Relaxed point defects in Li3Ga6N7 (R-3m)

Each is one defect in a periodic cell, named by the atoms that it adds and removes. Nearby atoms may have rearranged, and its site needn't be the most stable one. Unless it was free, the lattice is the bulk crystal's, which may come from another functional.

One interstitial N atom (Ga42Li21N50, charge -1), loosely relaxed in r2SCAN:
113
Lattice="-6.4768 -5.609 0 1.6192 -8.4136 0 -3.2384 -1.8697 18.4549" pbc="T T T"
Li -4.738 -10.345 0.536
Li -1.736 -10.348 0.538
Li -3.237 -7.472 0.451
Li 0.009 -7.47 0.452
Li -1.631 -4.674 0.452
Li -4.862 -4.553 0.526
Li 0.001 -1.857 0.451
Ga -4.857 -8.417 1.998
Ga -1.61 -8.42 1.992
Ga -6.46 -5.59 2.033
Ga -3.264 -5.595 2.029
Ga 0.004 -5.588 1.995
Ga -1.623 -2.795 1.994
N -6.479 -7.476 2.512
N -3.231 -7.483 2.511
N -0.008 -7.456 2.519
N -4.862 -4.725 2.511
N -1.626 -4.664 2.522
N -4.91 -10.245 2.556
N -1.564 -10.247 2.557
Ga -3.238 -11.256 2.682
Ga -3.231 -7.456 4.527
Ga -6.483 -7.45 4.532
Ga -0.011 -7.441 4.543
Ga -1.621 -4.658 4.549
N -3.232 -11.176 4.671
Ga -4.887 -10.225 4.69
Ga -1.574 -10.232 4.681
N -1.619 -8.361 5.099
N -4.855 -8.341 5.078
N -6.556 -5.621 5.064
N -3.172 -5.631 5.075
N -0.013 -5.591 5.099
Ga -4.859 -4.635 5.093
N -1.589 -2.805 5.1
Ga -6.477 -11.201 7.125
Ga -4.844 -8.371 7.089
Ga -1.62 -8.376 7.122
Ga -6.549 -5.629 7.094
Ga -3.178 -5.623 7.111
N -4.866 -4.643 7.118
Ga -1.606 -2.788 7.129
N -4.888 -10.216 7.591
N -1.58 -10.221 7.644
N -6.483 -13.055 7.747
N -6.463 -7.458 7.732
N -1.619 -4.649 7.749
Ga -3.24 -11.234 7.805
N -3.241 -7.458 7.762
Li -6.477 -14.928 9.206
Li -6.433 -9.37 9.174
Li -4.921 -6.811 9.223
Li -5.214 -12.322 9.316
Li -3.17 -9.047 9.304
Li -1.686 -6.532 9.271
Li -2.88 -3.863 9.317
N -3.251 -11.909 9.598
N -6.458 -11.217 10.736
N -4.865 -8.373 10.712
N -1.612 -8.392 10.735
N -6.549 -5.661 10.741
N -1.621 -2.84 10.729
N -3.17 -5.665 10.754
N -3.229 -11.055 10.91
Ga -4.858 -4.746 11.112
Ga -6.491 -13.084 11.35
Ga -4.903 -10.222 11.324
Ga -1.551 -10.24 11.329
Ga -6.507 -7.495 11.316
Ga -3.233 -7.483 11.36
Ga -1.603 -4.696 11.35
N -4.863 -10.269 13.34
N -1.606 -10.28 13.342
N -6.479 -7.496 13.341
N -4.854 -4.689 13.257
N -6.483 -13.082 13.352
N -8.095 -10.281 13.354
N -3.246 -7.488 13.361
Ga -3.236 -11.243 13.783
Ga -6.457 -5.613 13.808
Ga -3.249 -5.605 13.827
Ga -6.472 -11.212 13.859
Ga -8.094 -8.415 13.869
Ga -4.86 -8.417 13.876
Ga -1.621 -8.422 13.863
N -6.475 -11.193 15.848
N -1.636 -8.425 15.849
N -6.45 -5.619 15.824
N -3.241 -11.232 15.851
N -8.099 -8.406 15.885
N -4.855 -8.412 15.89
N -3.23 -5.604 15.872
Ga -6.47 -13.088 16.378
Ga -8.092 -10.274 16.413
Ga -4.853 -10.29 16.399
Ga -1.638 -10.284 16.412
Ga -6.48 -7.466 16.412
Ga -3.231 -7.47 16.405
Ga -4.857 -4.679 16.404
Li -8.078 -14.013 17.922
Li -6.474 -11.231 17.922
Li -4.854 -8.413 17.95
Li -6.491 -5.597 17.93
Li -3.276 -11.24 17.986
Li -8.098 -8.367 17.981
Li -3.205 -5.622 17.986
N -6.474 -13.084 18.281
N -8.087 -10.274 18.429
N -4.863 -10.284 18.424
N -1.636 -10.279 18.422
N -6.472 -7.469 18.423
N -3.229 -7.476 18.427
N -4.858 -4.682 18.425

One interstitial N atom (Ga42Li21N50, charge -3), loosely relaxed in r2SCAN:
113
Lattice="-6.4768 -5.609 0 1.6192 -8.4136 0 -3.2384 -1.8697 18.4549" pbc="T T T"
N -4.848 -8.42 -0.001
N -1.623 -8.404 -0.001
Li -4.857 -10.447 0.455
Li -1.682 -10.33 0.478
Li -3.24 -7.478 0.481
Li 0.125 -7.382 0.469
Li -1.539 -4.71 0.478
Li -5.001 -4.599 0.467
Li -0.009 -1.794 0.48
N -4.87 -12.145 1.417
Ga -1.663 -8.475 2.048
Ga -4.886 -8.351 2.048
Ga -3.16 -5.613 2.045
Ga -1.619 -2.805 2.024
Ga -4.869 -13.83 2.252
Ga -3.403 -11.317 2.254
Ga 0.178 -5.699 2.293
N -1.686 -10.364 2.572
N -3.239 -7.476 2.588
N -6.516 -7.382 2.572
N -1.513 -4.688 2.573
N -0.221 -7.604 2.848
N -4.643 -4.793 2.83
N -4.848 -10.031 2.859
Ga -1.639 -10.295 4.611
Ga -6.477 -7.455 4.611
Ga -3.239 -7.477 4.62
Ga -1.599 -4.679 4.614
Ga -4.798 -4.711 4.745
Ga -4.846 -10.21 4.768
Ga -0.062 -7.512 4.758
N -1.616 -2.801 5.141
N -3.229 -11.229 5.216
N -6.478 -5.61 5.211
N -3.163 -5.638 5.247
N 0.007 -5.604 5.21
N -1.682 -8.463 5.253
N -4.864 -8.332 5.255
Ga -6.479 -11.211 7.212
Ga -3.221 -11.224 7.215
Ga -4.856 -8.375 7.24
Ga -1.646 -8.441 7.237
Ga -6.477 -5.625 7.212
Ga -3.198 -5.627 7.234
Ga -1.615 -2.806 7.171
N -6.489 -13.089 7.768
N -4.849 -10.272 7.765
N -1.607 -10.305 7.819
N -6.5 -7.48 7.816
N -4.85 -4.689 7.772
N -1.606 -4.653 7.812
N -3.233 -7.478 7.871
Li -4.862 -12.161 9.229
Li -6.527 -9.332 9.214
Li -1.611 -6.576 9.248
Li -4.828 -6.514 9.245
Li -3.197 -3.697 9.22
Li -1.607 -0.989 9.222
Li -3.269 -9.342 9.25
N -6.477 -11.223 10.663
N -3.24 -11.212 10.665
N -4.858 -8.413 10.677
N -1.617 -8.412 10.712
N -6.472 -5.606 10.664
N -3.239 -5.606 10.677
N -1.62 -2.804 10.676
Ga -4.866 -10.28 11.249
Ga -6.478 -7.474 11.249
Ga -4.858 -4.664 11.248
Ga -1.62 -4.674 11.249
Ga -6.468 -13.086 11.261
Ga -1.624 -10.286 11.261
Ga -3.248 -7.47 11.264
N -4.86 -4.669 13.25
N -6.459 -13.081 13.27
N -8.093 -10.281 13.251
N -4.863 -10.281 13.251
N -1.626 -10.3 13.271
N -6.48 -7.478 13.25
N -3.252 -7.467 13.274
Ga -6.477 -11.207 13.802
Ga -3.256 -11.225 13.802
Ga -8.084 -8.418 13.8
Ga -4.868 -8.421 13.799
Ga -1.615 -8.415 13.772
Ga -6.457 -5.619 13.8
Ga -3.237 -5.588 13.796
N -1.614 -8.417 15.72
N -6.488 -11.187 15.791
N -3.29 -11.241 15.789
N -8.057 -8.42 15.791
N -4.882 -8.445 15.783
N -6.428 -5.643 15.788
N -3.23 -5.549 15.782
Ga -6.462 -13.095 16.322
Ga -1.631 -10.292 16.322
Ga -3.242 -7.463 16.308
Ga -8.097 -10.269 16.391
Ga -4.871 -10.29 16.391
Ga -6.463 -7.484 16.391
Ga -4.857 -4.673 16.408
Li -8.102 -14.026 17.94
Li -6.489 -11.229 17.936
Li -8.096 -8.397 17.94
Li -4.843 -8.422 17.93
Li -3.218 -5.593 17.949
Li -3.265 -11.208 17.957
Li -6.469 -5.638 17.956
N -6.383 -13.051 18.183
N -3.32 -7.421 18.161
N -3.25 -1.972 18.184
N -6.481 -7.484 18.452
N -4.856 -4.674 18.451

One interstitial N atom (Ga42Li21N50, charge +2, atomic moments summing to 0.7 μB), loosely relaxed in r2SCAN:
113
Lattice="-6.4768 -5.609 0 1.6192 -8.4136 0 -3.2384 -1.8697 18.4549" pbc="T T T"
Li -4.856 -10.301 0.437
Li -1.619 -10.3 0.435
Li -3.237 -7.496 0.435
Li 0.001 -7.497 0.436
Li -4.856 -4.692 0.434
Li -1.618 -4.692 0.434
Li 0.001 -1.888 0.436
Ga -3.24 -11.236 1.982
Ga -4.856 -8.43 1.982
Ga -1.621 -8.431 1.979
Ga -6.475 -5.626 1.98
Ga -3.24 -5.626 1.979
Ga -0.002 -5.627 1.982
Ga -1.622 -2.823 1.98
N -4.862 -10.299 2.537
N -1.625 -10.298 2.525
N -6.48 -7.495 2.521
N -3.241 -7.492 2.528
N -0.003 -7.495 2.524
N -4.86 -4.69 2.53
N -1.625 -4.691 2.526
Ga -4.863 -10.298 4.536
Ga -1.625 -10.28 4.53
Ga -6.501 -7.492 4.517
Ga -3.228 -7.478 4.532
Ga 0.002 -7.506 4.524
Ga -4.868 -4.699 4.537
Ga -1.644 -4.674 4.528
N -3.241 -11.233 5.077
N -4.861 -8.423 5.064
N -1.62 -8.419 5.073
N -6.481 -5.633 5.073
N -3.245 -5.619 5.096
N -0.011 -5.624 5.064
N -1.633 -2.814 5.065
Ga -6.724 -11.353 7.001
Ga -3.053 -11.342 7.04
Ga -4.877 -8.154 7
Ga -1.628 -8.446 7.086
Ga -6.506 -5.609 7.085
Ga -3.258 -5.622 7.138
Ga -1.622 -2.811 7.071
N -4.828 -10.318 7.586
N -6.496 -13.1 7.698
N -1.609 -10.289 7.705
N -6.506 -7.479 7.697
N -3.24 -7.505 7.71
N -4.889 -4.701 7.715
N -1.645 -4.671 7.702
N -5.056 -10.187 8.796
Li -4.811 -12.476 9.306
Li -6.793 -9.165 9.273
Li -2.986 -9.196 9.312
Li -4.831 -6.554 9.329
Li -1.602 -6.537 9.325
Li -3.264 -3.749 9.326
Li -1.634 -0.961 9.266
N -1.602 -8.443 10.713
N -6.456 -5.63 10.714
N -3.22 -5.633 10.723
N -1.602 -2.823 10.715
N -6.476 -11.261 10.782
N -3.202 -11.258 10.756
N -4.826 -8.414 10.782
Ga -6.468 -13.132 11.332
Ga -4.836 -10.31 11.284
Ga -1.603 -10.308 11.335
Ga -6.468 -7.487 11.33
Ga -3.206 -7.483 11.344
Ga -4.835 -4.702 11.344
Ga -1.62 -4.689 11.336
N -6.464 -13.119 13.345
N -8.086 -10.304 13.347
N -4.845 -10.307 13.333
N -1.605 -10.301 13.347
N -6.471 -7.503 13.341
N -3.221 -7.497 13.352
N -4.848 -4.702 13.353
Ga -6.459 -11.244 13.821
Ga -3.227 -11.24 13.826
Ga -8.086 -8.438 13.846
Ga -4.844 -8.441 13.822
Ga -1.606 -8.437 13.849
Ga -6.462 -5.638 13.847
Ga -3.225 -5.631 13.85
N -6.469 -11.24 15.867
N -3.23 -11.239 15.87
N -8.087 -8.434 15.876
N -4.85 -8.434 15.867
N -1.611 -8.434 15.878
N -6.47 -5.63 15.877
N -3.229 -5.629 15.879
Ga -6.472 -13.104 16.379
Ga -8.087 -10.303 16.378
Ga -4.852 -10.302 16.369
Ga -1.615 -10.304 16.378
Ga -6.469 -7.499 16.379
Ga -3.235 -7.498 16.378
Ga -4.853 -4.692 16.376
Li -8.093 -14.041 17.936
Li -6.472 -11.236 17.934
Li -3.236 -11.236 17.934
Li -8.092 -8.432 17.936
Li -4.853 -8.434 17.934
Li -6.474 -5.627 17.935
Li -3.235 -5.627 17.936
N -6.475 -13.105 18.427
N -8.093 -10.302 18.427
N -4.855 -10.301 18.423
N -6.474 -7.497 18.425
N -3.236 -7.497 18.427
N -4.856 -4.692 18.425
N -3.236 -1.888 18.425

One interstitial N atom (Ga42Li21N50, charge -2, atomic moments summing to 0.7 μB), relaxed in r2SCAN:
113
Lattice="-6.4768 -5.609 0 1.6192 -8.4136 0 -3.2384 -1.8697 18.4549" pbc="T T T"
N -4.848 -8.424 0.002
N -1.615 -8.404 0.001
N -3.241 -5.612 -0.001
Li -4.858 -10.407 0.447
Li -1.667 -10.318 0.485
Li -3.237 -7.478 0.486
Li 0.1 -7.406 0.457
Li -1.547 -4.711 0.491
Li -4.978 -4.61 0.459
Li -0.003 -1.815 0.483
N -4.889 -12.13 1.373
Ga -3.194 -5.606 2.043
Ga -1.619 -2.804 2.027
Ga -1.648 -8.452 2.05
Ga -4.875 -8.371 2.051
Ga -4.877 -13.885 2.189
Ga -3.366 -11.275 2.198
Ga 0.131 -5.676 2.275
N -1.669 -10.337 2.566
N -3.24 -7.468 2.584
N -6.504 -7.41 2.566
N -1.551 -4.684 2.569
N -4.848 -10.083 2.835
N -0.168 -7.583 2.824
N -4.715 -4.755 2.785
Ga -1.639 -10.29 4.617
Ga -6.48 -7.456 4.617
Ga -3.241 -7.475 4.627
Ga -1.607 -4.674 4.625
Ga -4.822 -4.698 4.735
Ga -4.847 -10.22 4.77
Ga -0.049 -7.505 4.761
N -1.619 -2.798 5.13
N -3.229 -11.226 5.201
N -1.673 -8.452 5.226
N -4.866 -8.342 5.23
N -6.479 -5.611 5.199
N -3.185 -5.627 5.212
N 0.002 -5.601 5.193
Ga -6.482 -11.21 7.21
Ga -3.222 -11.222 7.212
Ga -4.858 -8.377 7.229
Ga -1.644 -8.436 7.225
Ga -6.476 -5.624 7.21
Ga -3.207 -5.621 7.218
Ga -1.616 -2.803 7.168
N -6.488 -13.088 7.754
N -4.852 -10.271 7.751
N -1.608 -10.299 7.806
N -6.499 -7.481 7.805
N -3.236 -7.474 7.846
N -4.852 -4.685 7.762
N -1.612 -4.653 7.794
Li -4.862 -12.161 9.234
Li -6.532 -9.324 9.217
Li -1.618 -6.578 9.25
Li -4.819 -6.515 9.248
Li -3.19 -3.697 9.223
Li -1.609 -0.996 9.225
Li -3.272 -9.337 9.252
N -6.475 -11.224 10.681
N -3.239 -11.213 10.682
N -4.854 -8.411 10.693
N -1.618 -8.413 10.726
N -6.472 -5.606 10.681
N -3.237 -5.611 10.694
N -1.62 -2.805 10.689
Ga -6.47 -13.087 11.272
Ga -4.865 -10.28 11.257
Ga -1.624 -10.286 11.274
Ga -6.477 -7.474 11.257
Ga -3.245 -7.473 11.282
Ga -4.856 -4.666 11.256
Ga -1.619 -4.676 11.258
N -6.461 -13.083 13.295
N -8.093 -10.285 13.272
N -4.859 -10.282 13.271
N -1.622 -10.299 13.296
N -6.48 -7.478 13.271
N -3.249 -7.472 13.304
N -4.858 -4.671 13.269
Ga -6.474 -11.209 13.804
Ga -3.252 -11.227 13.803
Ga -8.083 -8.423 13.802
Ga -4.869 -8.422 13.802
Ga -1.613 -8.418 13.785
Ga -6.457 -5.619 13.802
Ga -3.237 -5.593 13.8
N -6.479 -11.193 15.809
N -3.278 -11.241 15.808
N -8.062 -8.427 15.81
N -4.878 -8.436 15.807
N -1.607 -8.423 15.758
N -6.433 -5.639 15.807
N -3.23 -5.564 15.805
Ga -6.45 -13.088 16.325
Ga -1.626 -10.309 16.325
Ga -3.241 -7.467 16.305
Ga -8.092 -10.278 16.388
Ga -4.863 -10.287 16.388
Ga -6.469 -7.483 16.388
Ga -4.856 -4.676 16.403
Li -8.091 -14.029 17.837
Li -6.48 -11.222 17.937
Li -8.09 -8.406 17.94
Li -4.847 -8.42 17.93
Li -3.219 -5.595 17.945
Li -3.259 -11.217 17.953
Li -6.464 -5.635 17.958
N -6.399 -13.056 18.221
N -3.292 -7.44 18.201
N -3.244 -1.958 18.223
N -4.854 -4.681 18.449

One interstitial Li atom (Ga42Li22N49, charge +1), loosely relaxed in r2SCAN:
113
Lattice="-6.4768 -5.609 0 1.6192 -8.4136 0 -3.2384 -1.8697 18.4549" pbc="T T T"
N -3.238 -11.219 0.002
Li -4.858 -10.282 0.479
Li -1.618 -10.282 0.479
Li -3.239 -7.479 0.466
Li 0.001 -7.479 0.466
Li -4.859 -4.675 0.479
Li -1.62 -4.673 0.467
Li -0.001 -1.869 0.466
Ga -3.238 -11.218 2.039
Ga -4.858 -8.406 2.023
Ga -1.617 -8.406 2.02
Ga -6.483 -5.613 2.023
Ga -3.235 -5.614 2.023
Ga -0.007 -5.61 2.023
Ga -1.613 -2.807 2.023
N -4.869 -10.276 2.532
N -1.612 -10.275 2.533
N -4.86 -4.682 2.533
N -6.478 -7.477 2.556
N -3.238 -7.478 2.555
N -0.002 -7.475 2.556
N -1.624 -4.673 2.555
Ga -4.88 -10.268 4.547
Ga -1.597 -10.263 4.548
Ga -4.857 -4.696 4.55
Ga -6.476 -7.474 4.6
Ga -3.236 -7.476 4.598
Ga 0.002 -7.472 4.598
Ga -1.623 -4.67 4.597
N -3.235 -11.215 4.971
N -4.854 -8.417 5.09
N -1.615 -8.413 5.098
N -6.471 -5.604 5.092
N -3.24 -5.606 5.096
N 0.004 -5.603 5.094
N -1.621 -2.799 5.09
Ga -3.238 -11.208 6.902
Ga -6.464 -11.216 7.127
Ga -4.858 -8.423 7.124
Ga -1.623 -8.423 7.133
Ga -6.462 -5.602 7.127
Ga -3.241 -5.596 7.133
Ga -1.624 -2.792 7.122
N -6.486 -13.094 7.715
N -4.809 -10.31 7.698
N -1.673 -10.311 7.698
N -6.477 -7.473 7.706
N -3.247 -7.464 7.72
N -1.604 -4.667 7.713
N -4.858 -4.608 7.69
Li -3.222 -11.299 9.043
Li -6.459 -9.322 9.239
Li -8.073 -6.56 9.243
Li -4.875 -6.563 9.238
Li -1.634 -6.558 9.246
Li -5.33 -12.4 9.271
Li -3.251 -8.885 9.258
Li -2.747 -3.978 9.272
N -6.473 -11.241 10.746
N -4.842 -8.403 10.73
N -1.632 -8.412 10.742
N -6.5 -5.608 10.729
N -3.222 -5.603 10.742
N -1.611 -2.832 10.729
N -3.237 -11.222 10.906
Ga -4.871 -10.273 11.332
Ga -1.604 -10.279 11.331
Ga -6.479 -7.481 11.309
Ga -4.866 -4.696 11.331
Ga -6.503 -13.103 11.377
Ga -3.239 -7.457 11.365
Ga -1.597 -4.693 11.375
N -6.48 -7.481 13.346
N -6.48 -13.091 13.381
N -8.096 -10.289 13.379
N -4.872 -10.276 13.368
N -1.606 -10.279 13.367
N -3.238 -7.479 13.375
N -4.861 -4.693 13.367
Ga -3.237 -11.223 13.811
Ga -6.472 -11.222 13.88
Ga -8.091 -8.414 13.864
Ga -4.862 -8.414 13.861
Ga -1.62 -8.422 13.878
Ga -6.475 -5.62 13.865
Ga -3.241 -5.611 13.877
N -6.474 -11.222 15.908
N -3.237 -11.222 15.882
N -8.09 -8.415 15.9
N -4.857 -8.412 15.897
N -1.619 -8.415 15.907
N -6.476 -5.613 15.9
N -3.234 -5.611 15.906
Ga -6.476 -13.091 16.423
Ga -8.094 -10.281 16.419
Ga -4.852 -10.283 16.407
Ga -1.623 -10.288 16.409
Ga -6.476 -7.478 16.42
Ga -3.24 -7.479 16.419
Ga -4.858 -4.671 16.408
Li -8.095 -14.024 17.971
Li -6.473 -11.219 17.971
Li -3.24 -11.22 17.966
Li -8.097 -8.41 17.969
Li -4.857 -8.415 17.967
Li -6.476 -5.607 17.973
Li -3.237 -5.609 17.968
N -4.856 -10.281 18.447
N -4.856 -4.675 18.448
N -3.241 -1.871 18.448
N -8.095 -10.28 18.45
N -6.475 -7.479 18.451
N -3.24 -7.479 18.451

One interstitial Ga atom (Ga43Li21N49, charge +3), loosely relaxed in r2SCAN:
113
Lattice="-6.4768 -5.609 0 1.6192 -8.4136 0 -3.2384 -1.8697 18.4549" pbc="T T T"
Li -3.238 -7.48 0.45
Li -4.858 -10.282 0.47
Li -1.619 -10.284 0.472
Li 0.001 -7.478 0.452
Li -4.86 -4.676 0.471
Li -1.62 -4.674 0.451
Li 0 -1.871 0.451
Ga -3.238 -11.22 2.023
Ga -4.858 -8.398 1.998
Ga -1.616 -8.399 1.999
Ga -6.492 -5.62 2.001
Ga -3.228 -5.62 1.997
Ga -0.014 -5.615 1.998
Ga -1.604 -2.814 2.001
N -4.879 -10.271 2.508
N -1.602 -10.271 2.509
N -4.861 -4.696 2.509
N -6.478 -7.479 2.569
N -3.238 -7.48 2.566
N -0.001 -7.475 2.567
N -1.625 -4.675 2.566
Ga -4.915 -10.252 4.477
Ga -1.564 -10.245 4.478
Ga -4.854 -4.738 4.479
Ga -6.476 -7.476 4.594
Ga -3.235 -7.482 4.589
Ga 0.004 -7.472 4.589
Ga -1.625 -4.672 4.588
N -3.235 -11.218 4.792
N -4.855 -8.429 5.125
N -1.614 -8.423 5.134
N -6.46 -5.602 5.127
N -3.245 -5.606 5.134
N 0.01 -5.602 5.13
N -1.628 -2.797 5.124
Ga -3.238 -11.215 6.623
Ga -6.46 -11.248 7.141
Ga -4.846 -8.41 7.13
Ga -1.648 -8.414 7.145
Ga -6.486 -5.606 7.133
Ga -3.216 -5.584 7.145
Ga -1.612 -2.817 7.129
N -6.502 -13.119 7.744
N -4.714 -10.369 7.709
N -1.769 -10.372 7.706
N -6.477 -7.478 7.739
N -3.257 -7.444 7.748
N -1.577 -4.672 7.743
N -4.858 -4.503 7.706
Ga -3.234 -11.234 8.929
Li -5.478 -12.496 9.344
Li -6.49 -9.262 9.284
Li -3.24 -8.659 9.345
Li -8.002 -6.567 9.291
Li -4.915 -6.616 9.286
Li -1.631 -6.549 9.308
Li -2.615 -4.082 9.345
N -6.479 -11.248 10.744
N -4.837 -8.388 10.721
N -1.64 -8.399 10.741
N -6.511 -5.608 10.719
N -3.211 -5.599 10.739
N -1.601 -2.836 10.72
N -3.236 -11.222 10.777
Ga -1.556 -10.252 11.345
Ga -4.918 -10.243 11.345
Ga -6.478 -7.477 11.345
Ga -4.866 -4.748 11.345
Ga -6.514 -13.106 11.427
Ga -3.239 -7.44 11.425
Ga -1.588 -4.694 11.427
N -4.854 -10.286 13.338
N -1.624 -10.289 13.338
N -6.478 -7.479 13.349
N -4.861 -4.673 13.338
N -6.485 -13.097 13.393
N -8.088 -10.285 13.394
N -3.243 -7.471 13.392
Ga -6.464 -11.225 13.899
Ga -3.238 -11.223 13.877
Ga -8.092 -8.409 13.885
Ga -4.863 -8.419 13.883
Ga -1.628 -8.427 13.9
Ga -6.472 -5.617 13.886
Ga -3.24 -5.6 13.899
N -6.47 -11.22 15.904
N -3.238 -11.222 15.891
N -8.095 -8.409 15.897
N -4.857 -8.418 15.894
N -1.619 -8.42 15.904
N -6.47 -5.611 15.897
N -3.236 -5.607 15.904
Ga -6.476 -13.091 16.425
Ga -8.092 -10.278 16.419
Ga -4.855 -10.283 16.423
Ga -1.624 -10.286 16.425
Ga -6.476 -7.478 16.421
Ga -3.24 -7.479 16.418
Ga -4.858 -4.674 16.425
Li -8.094 -14.023 17.971
Li -6.475 -11.222 17.97
Li -3.243 -11.222 17.972
Li -8.096 -8.408 17.968
Li -4.857 -8.414 17.963
Li -6.478 -5.609 17.974
Li -3.232 -5.611 17.965
N -8.094 -10.278 18.444
N -4.856 -10.28 18.446
N -1.625 -10.287 18.447
N -6.473 -7.481 18.445
N -3.241 -7.481 18.444
N -4.854 -4.677 18.447
N -6.477 -13.089 18.451

One interstitial Ga atom (Ga43Li21N49, charge +1), loosely relaxed in r2SCAN:
113
Lattice="-6.4768 -5.609 0 1.6192 -8.4136 0 -3.2384 -1.8697 18.4549" pbc="T T T"
Li -4.855 -10.284 0.417
Li -1.611 -10.289 0.435
Li -3.218 -7.468 0.415
Li -0.001 -7.476 0.445
Li -4.856 -4.677 0.442
Li -1.618 -4.669 0.428
Li -0.012 -1.875 0.418
Ga -4.843 -8.369 1.929
Ga -3.211 -11.223 2.012
Ga -1.615 -8.425 2.004
Ga -6.479 -5.627 2.005
Ga -3.231 -5.61 1.995
Ga -0.017 -5.605 2.008
Ga -1.622 -2.812 2.009
N -4.85 -10.241 2.371
N -1.602 -10.275 2.537
N -6.472 -7.502 2.506
N -3.228 -7.474 2.54
N -0.001 -7.486 2.503
N -4.857 -4.692 2.504
N -1.637 -4.672 2.529
Ga -4.845 -10.144 4.29
Ga 0.019 -7.469 4.55
Ga -6.496 -7.512 4.559
Ga -3.217 -7.445 4.608
Ga -4.861 -4.67 4.551
Ga -1.586 -4.683 4.638
Ga -1.656 -10.278 4.653
N -3.333 -11.184 4.902
N 0.107 -5.563 4.887
N -6.472 -5.672 5.027
N -4.839 -8.401 5.093
N -1.64 -2.814 5.137
N -1.594 -8.382 5.158
N -3.238 -5.582 5.166
Ga -4.862 -11.557 6.37
Ga -4.871 -8.386 7.105
Ga -6.479 -5.527 7.097
Ga -1.619 -8.41 7.2
Ga -3.227 -5.597 7.202
Ga -1.616 -2.817 7.155
N -6.474 -7.431 7.696
N -1.562 -10.262 7.83
N -3.263 -7.49 7.773
N -4.848 -10.241 7.909
N -1.637 -4.652 7.85
N -6.538 -13.174 8.066
N -4.792 -4.773 8.064
Ga -3.099 -11.248 8.34
Ga -6.567 -11.234 8.381
Li -0.141 -9.401 9.17
Li -4.849 -6.56 9.207
Li -4.853 -12.928 9.281
Li -3.419 -8.901 9.288
Li -6.483 -8.758 9.267
Li -2.036 -6.874 9.349
Li -2.831 -4.115 9.354
N -6.479 -11.246 10.539
N -3.22 -11.238 10.519
N -4.873 -8.383 10.705
N -1.692 -8.414 10.745
N -1.59 -2.821 10.712
N -6.47 -5.631 10.823
N -3.188 -5.638 10.766
Ga -4.86 -10.287 11.171
Ga -1.615 -10.291 11.233
Ga -6.518 -13.121 11.271
Ga -4.82 -4.692 11.28
Ga -1.571 -4.687 11.329
Ga -6.49 -7.47 11.37
Ga -3.28 -7.478 11.415
N -4.856 -10.309 13.217
N -6.488 -13.08 13.286
N -8.065 -10.296 13.315
N -1.631 -10.3 13.266
N -4.841 -4.657 13.29
N -6.478 -7.486 13.35
N -3.256 -7.487 13.374
Ga -6.451 -11.231 13.839
Ga -3.24 -11.214 13.82
Ga -4.869 -8.453 13.832
Ga -8.106 -8.419 13.818
Ga -1.615 -8.433 13.812
Ga -6.47 -5.598 13.797
Ga -3.229 -5.603 13.831
N -6.464 -11.222 15.841
N -3.239 -11.214 15.835
N -8.101 -8.412 15.834
N -4.858 -8.431 15.842
N -1.61 -8.421 15.834
N -6.469 -5.609 15.825
N -3.23 -5.606 15.84
Ga -6.47 -13.095 16.377
Ga -8.088 -10.277 16.367
Ga -4.855 -10.288 16.397
Ga -1.623 -10.282 16.382
Ga -6.477 -7.477 16.36
Ga -3.235 -7.483 16.366
Ga -4.857 -4.672 16.372
Li -8.094 -14.024 17.931
Li -6.473 -11.225 17.931
Li -3.238 -11.217 17.936
Li -8.093 -8.404 17.917
Li -4.85 -8.408 17.919
Li -6.473 -5.613 17.923
Li -3.234 -5.611 17.917
N -6.467 -13.094 18.391
N -8.086 -10.268 18.372
N -4.856 -10.285 18.404
N -1.62 -10.285 18.4
N -6.472 -7.478 18.391
N -3.24 -7.48 18.388
N -4.857 -4.676 18.387
